Relaxed surfaces of Sc5SSe5 (C2/m)

Miller indices refer to the conventional cell with roughly a = 12.1 Å, b = 5.4 Å, c = 7.6 Å, beta = 108.4°. A slab's termination, or an adsorbate's site, needn't be the most stable one. Unless it was free, the lattice is the bulk crystal's, which may come from another functional.

A (010) slab (4 S, 20 Sc and 20 Se atoms), relaxed in r2SCAN:
44
Lattice="7.5952 0 0 -3.8001 11.4521 0 0 0 22.9951" pbc="T T F"
Se -1.9 5.726 6.982
Se 1.848 2.011 7.297
Se 5.746 2.001 7.328
Se 1.947 9.441 7.297
Se -1.951 9.452 7.328
S 1.898 5.726 7.53
Sc 0 0 7.665
Sc 0.011 3.924 7.664
Sc 3.775 3.858 7.656
Sc 3.784 7.528 7.664
Sc 0.02 7.594 7.656
Se 3.798 0 10.04
Sc 1.857 1.788 10.049
Sc 1.938 9.665 10.049
S 0 0 10.138
Sc 5.734 1.787 10.071
Sc -1.939 9.665 10.071
Se -0.028 3.825 10.23
Se 3.809 3.795 10.205
Se 3.823 7.628 10.23
Se -0.014 7.657 10.205
Sc 1.898 5.726 10.303
Sc 0 0 12.692
Se 1.926 1.902 12.765
Se 5.684 1.931 12.79
Se -1.889 9.521 12.79
Se 1.869 9.551 12.765
Sc 0.041 3.939 12.946
Sc 3.758 3.939 12.924
S 1.898 5.726 12.857
Sc 0.037 7.513 12.924
Sc 3.754 7.514 12.946
Se -1.9 5.726 12.955
Sc 1.886 1.802 15.331
Sc 5.717 1.868 15.339
Sc 1.898 5.726 15.33
Sc -1.922 9.584 15.339
Sc 1.909 9.65 15.331
S 0 0 15.465
Se 0.049 3.715 15.699
Se 3.746 3.726 15.667
Se 0.049 7.727 15.667
Se 3.746 7.737 15.699
Se 3.798 0 16.013

A (20-1) slab (2 S, 10 Sc and 10 Se atoms), relaxed in r2SCAN with the first 11 atoms held:
22
Lattice="5.3967 0 0 2.6984 8.0778 0 0 0 23.1278" pbc="T T F"
Sc 0 0 10.242
S 2.698 0 10.242
Se 5.397 2.708 10.217
Sc 5.397 5.466 10.191
Sc 2.698 2.612 10.294
Se 2.698 5.37 10.268
Sc 2.698 0.047 12.834
Se 2.698 2.679 12.934
Se 5.397 5.383 12.918
Sc 2.698 5.31 13.035
Se 2.698 8.052 12.951
Se 5.397 0.123 7.475
Se 2.698 2.614 7.483
Se 5.397 5.411 7.508
Sc 5.397 2.827 7.64
Sc 5.397 8.015 7.778
Sc 2.698 2.755 15.473
Sc 5.397 5.339 15.478
Sc 2.698 7.999 15.489
S 2.698 5.374 15.7
Se 5.397 8.063 15.826
Se 5.397 2.672 16.102
